Relaxed structures from a DFT study of these cases:
- the reaction BuSH → C4H9* + S* + H* (in which further bonds part too; BuSH = butanethiol) on bare W(110)
- the reaction BuSH → SBu* + H* (by S-H scission; BuSH = butanethiol) on bare W(110)
- butanethiol adsorbed on bare W(110)

They can include metastable forms and reference structures, such as a clean host or a free molecule. Learned potentials proposed many of the starting structures, and made any amorphous part.

A slab (C4H10SW64), relaxed in r2SCAN+rVV10 with the first 32 atoms held:
79
Lattice="10.9511 0 0 -3.6504 10.3248 0 0 0 27.5" pbc="T T F"
W 0.913 1.291 6
W 3.65 1.291 6
W 6.388 1.291 6
W 9.126 1.291 6
W 0 3.872 6
W 2.738 3.872 6
W 5.476 3.872 6
W 8.213 3.872 6
W -0.913 6.453 6
W 1.825 6.453 6
W 4.563 6.453 6
W 7.301 6.453 6
W -1.825 9.034 6
W 0.913 9.034 6
W 3.65 9.034 6
W 6.388 9.034 6
W 0 0 8.235
W 2.738 0 8.235
W 5.476 0 8.235
W 8.213 0 8.235
W -0.913 2.581 8.235
W 1.825 2.581 8.235
W 4.563 2.581 8.235
W 7.301 2.581 8.235
W -1.825 5.162 8.235
W 0.913 5.162 8.235
W 3.65 5.162 8.235
W 6.388 5.162 8.235
W -2.738 7.744 8.235
W 0 7.744 8.235
W 2.738 7.744 8.235
W 5.476 7.744 8.235
W 0.911 1.287 10.482
W 3.652 1.288 10.475
W 6.387 1.293 10.475
W 9.127 1.294 10.482
W -0.002 3.874 10.48
W 2.737 3.857 10.465
W 5.469 3.874 10.481
W 8.213 3.873 10.479
W 7.302 6.449 10.471
W -0.914 6.455 10.471
W 1.832 6.451 10.487
W 4.555 6.457 10.484
W -1.824 9.034 10.478
W 0.92 9.031 10.484
W 3.648 9.048 10.471
W 6.39 9.034 10.477
W -0.001 0.002 12.648
W 5.472 0 12.645
W 8.21 0.011 12.636
W -0.911 2.579 12.649
W 1.828 2.574 12.634
W 4.567 2.583 12.642
W 7.301 2.584 12.643
W 0.884 5.149 12.615
W 6.405 5.169 12.647
W 9.121 5.166 12.646
W -2.732 7.743 12.642
W -0.016 7.734 12.646
W 5.502 7.761 12.61
W -0.912 10.322 12.644
W 3.679 5.137 12.69
W 2.709 7.771 12.709
S 3.235 6.437 14.683
H 5.93 5.263 15.349
H 2.242 6.069 15.541
H 5.119 7.582 15.555
H 3.867 4.031 16.02
C 4.528 6.758 15.967
H 6.058 2.856 16.107
C 5.377 5.54 16.263
C 4.614 4.324 16.768
H 3.979 7.119 16.84
C 5.54 3.144 17.026
H 6.142 5.839 16.99
H 4.987 2.274 17.381
H 4.064 4.586 17.679
H 6.3 3.392 17.772

A slab (C4H10SW64), relaxed in r2SCAN+rVV10 with the first 32 atoms held:
79
Lattice="10.9511 0 0 -3.6504 10.3248 0 0 0 27.5" pbc="T T F"
W 0.913 1.291 6
W 3.65 1.291 6
W 6.388 1.291 6
W 9.126 1.291 6
W 0 3.872 6
W 2.738 3.872 6
W 5.476 3.872 6
W 8.213 3.872 6
W -0.913 6.453 6
W 1.825 6.453 6
W 4.563 6.453 6
W 7.301 6.453 6
W -1.825 9.034 6
W 0.913 9.034 6
W 3.65 9.034 6
W 6.388 9.034 6
W 0 0 8.235
W 2.738 0 8.235
W 5.476 0 8.235
W 8.213 0 8.235
W -0.913 2.581 8.235
W 1.825 2.581 8.235
W 4.563 2.581 8.235
W 7.301 2.581 8.235
W -1.825 5.162 8.235
W 0.913 5.162 8.235
W 3.65 5.162 8.235
W 6.388 5.162 8.235
W -2.738 7.744 8.235
W 0 7.744 8.235
W 2.738 7.744 8.235
W 5.476 7.744 8.235
W 0.915 1.29 10.481
W 3.653 1.29 10.471
W 6.388 1.291 10.478
W 9.123 1.288 10.483
W -0.012 3.868 10.471
W 2.732 3.877 10.487
W 5.471 3.877 10.481
W 8.211 3.872 10.475
W -0.907 6.447 10.483
W 1.83 6.446 10.486
W 4.577 6.456 10.466
W 7.305 6.452 10.474
W -1.825 9.034 10.478
W 0.908 9.036 10.469
W 3.648 9.036 10.476
W 6.391 9.036 10.483
W 5.471 0.005 12.642
W 8.215 0 12.648
W 1.821 2.552 12.617
W 4.561 2.561 12.645
W 7.299 2.579 12.643
W 10.032 2.581 12.638
W -1.823 5.167 12.645
W 6.39 5.158 12.642
W -2.736 7.745 12.645
W 5.486 7.742 12.632
W -0.001 7.762 12.641
W 2.74 7.773 12.607
W -0.909 10.32 12.646
W 10.949 0 12.65
W 3.687 5.14 12.698
W 0.881 5.186 12.709
S 2.315 5.24 14.689
H 2.136 7.495 15.319
H 2.393 4.222 15.593
H 4.569 6.711 15.553
C 2.465 6.621 15.897
C 3.882 6.787 16.406
H 3.77 8.927 16.384
H 6.183 8.328 16.578
H 1.727 6.439 16.682
H 4.141 5.972 17.092
C 4.087 8.141 17.08
C 5.544 8.36 17.465
H 5.686 9.329 17.943
H 3.442 8.224 17.962
H 5.892 7.588 18.155

A slab (C4H10SW64), relaxed in r2SCAN+rVV10 with the first 32 atoms held:
79
Lattice="10.9511 0 0 -3.6504 10.3248 0 0 0 27.5" pbc="T T F"
W 0.913 1.291 6
W 3.65 1.291 6
W 6.388 1.291 6
W 9.126 1.291 6
W 0 3.872 6
W 2.738 3.872 6
W 5.476 3.872 6
W 8.213 3.872 6
W -0.913 6.453 6
W 1.825 6.453 6
W 4.563 6.453 6
W 7.301 6.453 6
W -1.825 9.034 6
W 0.913 9.034 6
W 3.65 9.034 6
W 6.388 9.034 6
W 0 0 8.235
W 2.738 0 8.235
W 5.476 0 8.235
W 8.213 0 8.235
W -0.913 2.581 8.235
W 1.825 2.581 8.235
W 4.563 2.581 8.235
W 7.301 2.581 8.235
W -1.825 5.162 8.235
W 0.913 5.162 8.235
W 3.65 5.162 8.235
W 6.388 5.162 8.235
W -2.738 7.744 8.235
W 0 7.744 8.235
W 2.738 7.744 8.235
W 5.476 7.744 8.235
W 7.309 6.475 10.45
W 0.907 1.291 10.477
W 3.633 1.276 10.452
W 6.376 1.295 10.486
W 9.117 1.297 10.487
W 0.002 3.867 10.471
W 2.744 3.865 10.488
W 5.479 3.87 10.485
W 8.206 3.882 10.485
W 1.835 6.446 10.483
W 4.571 6.449 10.487
W -0.905 6.453 10.479
W -1.825 9.034 10.479
W 0.915 9.027 10.48
W 3.654 9.034 10.471
W 6.386 9.04 10.477
W 2.741 -0.001 12.632
W 1.816 2.575 12.645
W 0.917 5.145 12.643
W -1.817 5.17 12.626
W -2.736 7.741 12.629
W 0.001 7.744 12.643
W 2.756 7.748 12.643
W 5.479 7.754 12.643
W -3.632 10.312 12.641
W 1.822 10.318 12.629
W 4.522 2.55 12.671
W -0.907 2.587 12.665
W 7.315 2.573 12.71
W 3.612 5.192 12.671
W 6.404 5.211 12.668
W 4.559 10.321 12.666
H 8.585 1.67 13.796
S 5.856 3.605 14.394
H 7.114 5.931 15.689
H 8.306 3.672 15.851
H -1.363 5.831 15.999
C 6.211 3.406 16.206
H 6.17 2.325 16.352
C 7.55 4.016 16.568
C 7.536 5.54 16.621
H 5.372 3.88 16.719
C -2.024 6.121 16.821
H -2.048 7.212 16.85
H 6.865 5.866 17.423
H 7.849 3.609 17.541
H -1.573 5.766 17.75

A slab (C4H10SW64), relaxed in r2SCAN+rVV10 with the first 32 atoms held:
79
Lattice="10.9511 0 0 -3.6504 10.3248 0 0 0 27.5" pbc="T T F"
W 0.913 1.291 6
W 3.65 1.291 6
W 6.388 1.291 6
W 9.126 1.291 6
W 0 3.872 6
W 2.738 3.872 6
W 5.476 3.872 6
W 8.213 3.872 6
W -0.913 6.453 6
W 1.825 6.453 6
W 4.563 6.453 6
W 7.301 6.453 6
W -1.825 9.034 6
W 0.913 9.034 6
W 3.65 9.034 6
W 6.388 9.034 6
W 0 0 8.235
W 2.738 0 8.235
W 5.476 0 8.235
W 8.213 0 8.235
W -0.913 2.581 8.235
W 1.825 2.581 8.235
W 4.563 2.581 8.235
W 7.301 2.581 8.235
W -1.825 5.162 8.235
W 0.913 5.162 8.235
W 3.65 5.162 8.235
W 6.388 5.162 8.235
W -2.738 7.744 8.235
W 0 7.744 8.235
W 2.738 7.744 8.235
W 5.476 7.744 8.235
W 0.91 1.287 10.483
W 3.653 1.29 10.48
W 6.391 1.29 10.471
W 9.125 1.292 10.478
W -0.002 3.872 10.475
W 2.725 3.868 10.47
W 5.47 3.877 10.487
W 8.209 3.877 10.481
W 1.83 6.448 10.483
W 4.568 6.446 10.487
W -0.909 6.452 10.474
W 7.315 6.456 10.467
W -1.822 9.037 10.482
W 0.913 9.034 10.478
W 3.646 9.035 10.47
W 6.386 9.036 10.477
W 0.001 -0.001 12.647
W 2.737 0 12.649
W 8.207 0.006 12.641
W 1.819 2.581 12.637
W 4.56 2.552 12.616
W 7.298 2.562 12.645
W 10.037 2.581 12.642
W -1.823 5.157 12.643
W 0.915 5.167 12.645
W -2.729 7.742 12.633
W 0.001 7.746 12.644
W 2.738 7.762 12.642
W 5.48 7.77 12.61
W 1.829 10.32 12.646
W 6.427 5.139 12.701
W 3.615 5.187 12.708
S 5.04 5.214 14.683
H 4.984 7.465 15.336
H 5.099 4.18 15.571
H 7.283 6.548 15.902
C 5.145 6.556 15.929
H 7.569 9.062 16.104
H 5.837 9.322 16.271
H 4.29 6.435 16.599
C 6.479 6.55 16.648
C 6.748 9.085 16.826
H 6.575 5.624 17.224
H 6.932 9.91 17.516
C 6.646 7.76 17.572
H 7.552 7.606 18.164
H 5.815 7.792 18.286

A slab (C4H10SW64), relaxed in r2SCAN+rVV10 with the first 32 atoms held:
79
Lattice="10.9511 0 0 -3.6504 10.3248 0 0 0 27.5" pbc="T T F"
W 0.913 1.291 6
W 3.65 1.291 6
W 6.388 1.291 6
W 9.126 1.291 6
W 0 3.872 6
W 2.738 3.872 6
W 5.476 3.872 6
W 8.213 3.872 6
W -0.913 6.453 6
W 1.825 6.453 6
W 4.563 6.453 6
W 7.301 6.453 6
W -1.825 9.034 6
W 0.913 9.034 6
W 3.65 9.034 6
W 6.388 9.034 6
W 0 0 8.235
W 2.738 0 8.235
W 5.476 0 8.235
W 8.213 0 8.235
W -0.913 2.581 8.235
W 1.825 2.581 8.235
W 4.563 2.581 8.235
W 7.301 2.581 8.235
W -1.825 5.162 8.235
W 0.913 5.162 8.235
W 3.65 5.162 8.235
W 6.388 5.162 8.235
W -2.738 7.744 8.235
W 0 7.744 8.235
W 2.738 7.744 8.235
W 5.476 7.744 8.235
W 7.309 6.476 10.449
W 0.908 1.291 10.477
W 3.633 1.277 10.453
W 6.377 1.294 10.485
W 9.117 1.297 10.486
W 0.002 3.868 10.471
W 2.744 3.865 10.488
W 5.478 3.869 10.484
W 8.206 3.882 10.485
W 1.835 6.446 10.483
W 4.571 6.45 10.487
W -0.905 6.453 10.48
W -1.824 9.035 10.479
W 0.915 9.027 10.48
W 3.655 9.034 10.471
W 6.386 9.039 10.477
W 1.816 2.575 12.645
W 0.915 5.144 12.643
W -1.819 5.168 12.63
W -2.737 7.74 12.631
W 0 7.743 12.643
W 2.754 7.747 12.643
W 5.478 7.753 12.644
W -3.633 10.312 12.641
W -0.91 10.323 12.632
W 1.822 10.317 12.628
W -0.907 2.585 12.664
W 4.524 2.552 12.671
W 7.319 2.57 12.71
W 3.61 5.191 12.671
W 6.402 5.21 12.666
W 4.561 10.32 12.665
H 8.589 1.673 13.797
S 5.867 3.61 14.387
H 8.36 3.617 15.944
H 7.597 5.191 16.078
C 6.235 3.543 16.199
H 6.19 2.482 16.455
C 7.582 4.171 16.48
H 5.411 4.074 16.68
H -0.896 4.273 17.749
H -1.659 5.857 17.863
C 7.9 4.2 17.973
C -1.693 4.834 18.242
H 7.879 3.18 18.37
H 7.118 4.755 18.5
H -1.472 4.862 19.31

A slab (C4H10SW64), relaxed in r2SCAN+rVV10 with the first 32 atoms held:
79
Lattice="10.9511 0 0 -3.6504 10.3248 0 0 0 27.5" pbc="T T F"
W 0.913 1.291 6
W 3.65 1.291 6
W 6.388 1.291 6
W 9.126 1.291 6
W 0 3.872 6
W 2.738 3.872 6
W 5.476 3.872 6
W 8.213 3.872 6
W -0.913 6.453 6
W 1.825 6.453 6
W 4.563 6.453 6
W 7.301 6.453 6
W -1.825 9.034 6
W 0.913 9.034 6
W 3.65 9.034 6
W 6.388 9.034 6
W 0 0 8.235
W 2.738 0 8.235
W 5.476 0 8.235
W 8.213 0 8.235
W -0.913 2.581 8.235
W 1.825 2.581 8.235
W 4.563 2.581 8.235
W 7.301 2.581 8.235
W -1.825 5.162 8.235
W 0.913 5.162 8.235
W 3.65 5.162 8.235
W 6.388 5.162 8.235
W -2.738 7.744 8.235
W 0 7.744 8.235
W 2.738 7.744 8.235
W 5.476 7.744 8.235
W 0.912 1.286 10.48
W 3.653 1.287 10.473
W 6.388 1.293 10.475
W 9.128 1.295 10.484
W -0.002 3.872 10.475
W 2.737 3.861 10.47
W 5.467 3.875 10.481
W 8.211 3.873 10.474
W 1.832 6.447 10.492
W -0.911 6.455 10.472
W 4.556 6.455 10.488
W 7.302 6.451 10.469
W -1.824 9.034 10.477
W 0.919 9.031 10.482
W 3.65 9.048 10.471
W 6.39 9.032 10.481
W 8.209 0.007 12.639
W -0.912 2.577 12.638
W 1.831 2.566 12.624
W 4.566 2.581 12.644
W 7.297 2.584 12.639
W 0.893 5.156 12.64
W 6.411 5.17 12.645
W 9.115 5.167 12.63
W -2.73 7.742 12.649
W -0.014 7.75 12.64
W 5.508 7.76 12.612
W -3.651 10.324 12.649
W -0.913 10.322 12.645
W 1.822 10.323 12.647
W 3.691 5.137 12.703
W 2.707 7.772 12.706
S 3.301 6.499 14.679
H 0.572 5.396 14.873
H 4.354 6.884 15.453
H 9.523 4.013 15.649
H 1.657 4.16 15.574
C 1.148 5.103 15.787
C 2.147 6.183 16.104
H 1.67 7.143 16.31
H -0.347 2.847 16.409
C -0.87 3.795 16.565
C 0.107 4.916 16.888
H 2.793 5.903 16.939
H -0.435 5.857 17.031
H 9.357 3.655 17.369
H 0.624 4.706 17.83

A slab (C4H10SW64), relaxed in r2SCAN+rVV10 with the first 32 atoms held:
79
Lattice="10.9511 0 0 -3.6504 10.3248 0 0 0 27.5" pbc="T T F"
W 0.913 1.291 6
W 3.65 1.291 6
W 6.388 1.291 6
W 9.126 1.291 6
W 0 3.872 6
W 2.738 3.872 6
W 5.476 3.872 6
W 8.213 3.872 6
W -0.913 6.453 6
W 1.825 6.453 6
W 4.563 6.453 6
W 7.301 6.453 6
W -1.825 9.034 6
W 0.913 9.034 6
W 3.65 9.034 6
W 6.388 9.034 6
W 0 0 8.235
W 2.738 0 8.235
W 5.476 0 8.235
W 8.213 0 8.235
W -0.913 2.581 8.235
W 1.825 2.581 8.235
W 4.563 2.581 8.235
W 7.301 2.581 8.235
W -1.825 5.162 8.235
W 0.913 5.162 8.235
W 3.65 5.162 8.235
W 6.388 5.162 8.235
W -2.738 7.744 8.235
W 0 7.744 8.235
W 2.738 7.744 8.235
W 5.476 7.744 8.235
W 0.911 1.288 10.477
W 3.634 1.276 10.456
W 6.377 1.294 10.484
W 9.116 1.296 10.48
W 0 3.869 10.471
W 2.744 3.865 10.489
W 5.478 3.87 10.486
W 8.207 3.88 10.482
W 1.835 6.447 10.482
W 4.573 6.449 10.486
W -0.905 6.452 10.479
W 7.309 6.473 10.453
W -1.824 9.034 10.48
W 0.914 9.029 10.478
W 3.651 9.038 10.473
W 6.386 9.04 10.48
W 1.818 2.572 12.641
W 10.025 2.591 12.639
W -1.808 5.156 12.632
W 0.919 5.151 12.644
W -2.716 7.73 12.624
W 0.004 7.744 12.643
W 2.741 7.751 12.643
W -0.917 10.319 12.635
W 1.83 10.315 12.632
W 8.19 0.015 12.654
W 4.521 2.557 12.678
W 7.33 2.556 12.69
W 3.616 5.198 12.663
W 6.399 5.211 12.669
W 5.486 7.738 12.66
W -3.64 10.323 12.662
H 5.828 9.431 13.742
S 5.901 3.587 14.397
H 8.208 5.169 15.414
H 8.293 2.683 15.79
H -0.55 4.104 16.016
C 6.279 3.297 16.194
H 5.849 2.311 16.38
C 8.374 4.748 16.415
C 7.767 3.353 16.483
H 5.71 4.055 16.735
C -1.088 4.74 16.724
H -0.663 5.743 16.65
H 7.843 5.412 17.106
H 7.918 2.934 17.486
H -0.895 4.361 17.731

A slab (C4H10SW64), relaxed in r2SCAN+rVV10 with the first 32 atoms held:
79
Lattice="10.9511 0 0 -3.6504 10.3248 0 0 0 27.5" pbc="T T F"
W 0.913 1.291 6
W 3.65 1.291 6
W 6.388 1.291 6
W 9.126 1.291 6
W 0 3.872 6
W 2.738 3.872 6
W 5.476 3.872 6
W 8.213 3.872 6
W -0.913 6.453 6
W 1.825 6.453 6
W 4.563 6.453 6
W 7.301 6.453 6
W -1.825 9.034 6
W 0.913 9.034 6
W 3.65 9.034 6
W 6.388 9.034 6
W 0 0 8.235
W 2.738 0 8.235
W 5.476 0 8.235
W 8.213 0 8.235
W -0.913 2.581 8.235
W 1.825 2.581 8.235
W 4.563 2.581 8.235
W 7.301 2.581 8.235
W -1.825 5.162 8.235
W 0.913 5.162 8.235
W 3.65 5.162 8.235
W 6.388 5.162 8.235
W -2.738 7.744 8.235
W 0 7.744 8.235
W 2.738 7.744 8.235
W 5.476 7.744 8.235
W 2.724 3.859 10.448
W 6.393 9.052 10.446
W 0.91 1.289 10.473
W 3.653 1.284 10.486
W 6.387 1.302 10.464
W 9.122 1.297 10.479
W -0.006 3.872 10.477
W 5.462 3.875 10.488
W 8.204 3.883 10.49
W -0.916 6.448 10.472
W 4.565 6.45 10.485
W 1.824 6.451 10.497
W 7.289 6.462 10.498
W -1.814 9.028 10.485
W 0.923 9.024 10.485
W 3.653 9.034 10.489
W 2.681 0.039 12.629
W 8.217 0.011 12.626
W 10.934 0 12.633
W 1.814 2.59 12.63
W 4.56 2.566 12.63
W 7.282 2.589 12.639
W 10.029 2.59 12.644
W 0.898 5.139 12.637
W 9.123 5.165 12.647
W -2.749 7.775 12.626
W 3.604 5.113 12.67
W 6.375 5.148 12.725
W 0.041 7.731 12.749
W 2.743 7.72 12.673
W 5.472 7.826 12.665
W 1.809 10.32 12.669
H 7.872 6.079 13.756
S 4.808 6.283 14.397
C 1.47 8.653 14.412
H -0.643 7.743 14.582
H 1.645 9.756 14.662
H 2.356 8.156 14.865
C 0.226 8.228 15.195
H -0.674 10.182 15.188
H -2.492 8.565 15.772
H 0.475 7.41 15.876
C -0.488 9.365 15.913
C -1.8 8.93 16.539
H 0.189 9.788 16.663
H -2.287 9.763 17.047
H -1.645 8.129 17.266
